Relaxed crystal structures

W3MoSe4S4 (P-6m2), relaxed in r2SCAN+D4:
{"group": "P-6m2", "cell": {"a": 3.234, "c": 25.774}, "sites": [["W", "1a", 0, 0, 0], ["W", "2h", "1/3", "2/3", 0.2501], ["Mo", "1b", 0, 0, 0.5], ["Se", "2h", "1/3", "2/3", 0.0655], ["Se", "2h", "1/3", "2/3", 0.4348], ["S", "2g", 0, 0, 0.1903], ["S", "2g", 0, 0, 0.3098]]}

WSe2 (R3m), relaxed in r2SCAN+D4:
{"group": "R3m", "cell": {"a": 3.305, "c": 19.866}, "sites": [["W", "3a", 0, 0, 0], ["Se", "3a", 0, 0, 0.2497], ["Se", "3a", 0, 0, 0.417]]}

WSe2 (P-6m2), relaxed in r2SCAN+D4:
{"group": "P-6m2", "cell": {"a": 3.301, "c": 7.214}, "sites": [["W", "1a", 0, 0, 0], ["Se", "2h", "1/3", "2/3", 0.2307]]}

WMo3Se2S6 (P-6m2), relaxed in r2SCAN+D4:
{"group": "P-6m2", "cell": {"a": 3.206, "c": 25.325}, "sites": [["W", "1a", 0, 0, 0], ["Mo", "2h", "1/3", "2/3", 0.2545], ["Mo", "1b", 0, 0, 0.5], ["Se", "2h", "1/3", "2/3", 0.0671], ["S", "2h", "1/3", "2/3", 0.4391], ["S", "2g", 0, 0, 0.1936], ["S", "2g", 0, 0, 0.3154]]}

WSe4 (Cm), relaxed in r2SCAN+D4:
{"group": "Cm", "cell": {"a": 5.743, "b": 10.069, "c": 12.613, "beta": 93.63}, "sites": [["W", "2a", 0, 0, 0], ["W", "4b", -0.0001, 0.3338, -0.0008], ["Se", "2a", 0.3529, 0, 0.131], ["Se", "4b", 0.352, 0.3326, 0.1307], ["Se", "2a", 0.3141, 0, 0.8681], ["Se", "4b", 0.3167, 0.333, 0.8684], ["Se", "2a", 0.0169, 0, 0.3822], ["Se", "4b", 0.2974, 0.1701, 0.4052], ["Se", "4b", 0.3612, 0.1702, 0.5915], ["Se", "2a", 0.6417, 0, 0.6147]]}

WSeS (P63mc), relaxed in r2SCAN+D4:
{"group": "P6_3mc", "cell": {"a": 3.236, "c": 12.856}, "sites": [["W", "2b", "1/3", "2/3", 0.25], ["Se", "2b", "1/3", "2/3", 0.6179], ["S", "2b", "1/3", "2/3", 0.8688]]}

W2Se3S (P-6m2), relaxed in r2SCAN+D4:
{"group": "P-6m2", "cell": {"a": 3.268, "c": 27.29}, "sites": [["W", "1a", 0, 0, 0], ["W", "2g", 0, 0, 0.256], ["W", "1d", "1/3", "2/3", 0.5], ["Se", "2h", "1/3", "2/3", 0.0614], ["S", "2h", "1/3", "2/3", 0.2004], ["Se", "2h", "1/3", "2/3", 0.3177], ["Se", "2g", 0, 0, 0.4386]]}

W2Se3S (P-6m2), relaxed in r2SCAN+D4:
{"group": "P-6m2", "cell": {"a": 3.268, "c": 26.122}, "sites": [["W", "1a", 0, 0, 0], ["W", "2h", "1/3", "2/3", 0.245], ["W", "1b", 0, 0, 0.5], ["Se", "2h", "1/3", "2/3", 0.0642], ["S", "2g", 0, 0, 0.187], ["Se", "2g", 0, 0, 0.3095], ["Se", "2h", "1/3", "2/3", 0.4358]]}

SeS2 (P-3m1), relaxed in r2SCAN+D4:
{"group": "P-3m1", "cell": {"a": 3.546, "c": 5.863}, "sites": [["Se", "1a", 0, 0, 0], ["S", "2d", "1/3", "2/3", 0.2497]]}

W2Se3S (P-6m2), relaxed in optB86b-vdW:
{"group": "P-6m2", "cell": {"a": 3.264, "c": 27.069}, "sites": [["W", "1a", 0, 0, 0], ["W", "2g", 0, 0, 0.2561], ["W", "1d", "1/3", "2/3", 0.5], ["Se", "2h", "1/3", "2/3", 0.0627], ["S", "2h", "1/3", "2/3", 0.1996], ["Se", "2h", "1/3", "2/3", 0.3192], ["Se", "2g", 0, 0, 0.4372]]}
